Relaxed crystal structures

CaIr2 (Fd-3m), relaxed in r2SCAN+rVV10:
{"group": "Fd-3m", "origin": 2, "cell": {"a": 7.504}, "sites": [["Ca", "8b", 0.375, 0.375, 0.375], ["Ir", "16c", 0, 0, 0]]}

Ca2RuRh3 (R-3m), relaxed in r2SCAN+rVV10:
{"group": "R-3m", "cell": {"a": 5.423, "c": 12.401}, "sites": [["Ca", "6c", 0, 0, 0.3746], ["Ru", "3a", 0, 0, 0], ["Rh", "9d", 0.5, 0, 0.5]]}

Ca2Rh3Ir (R-3m), relaxed in r2SCAN+rVV10:
{"group": "R-3m", "cell": {"a": 5.318, "c": 12.821}, "sites": [["Ca", "6c", 0, 0, 0.3743], ["Ir", "3a", 0, 0, 0], ["Rh", "9d", 0.5, 0, 0.5]]}
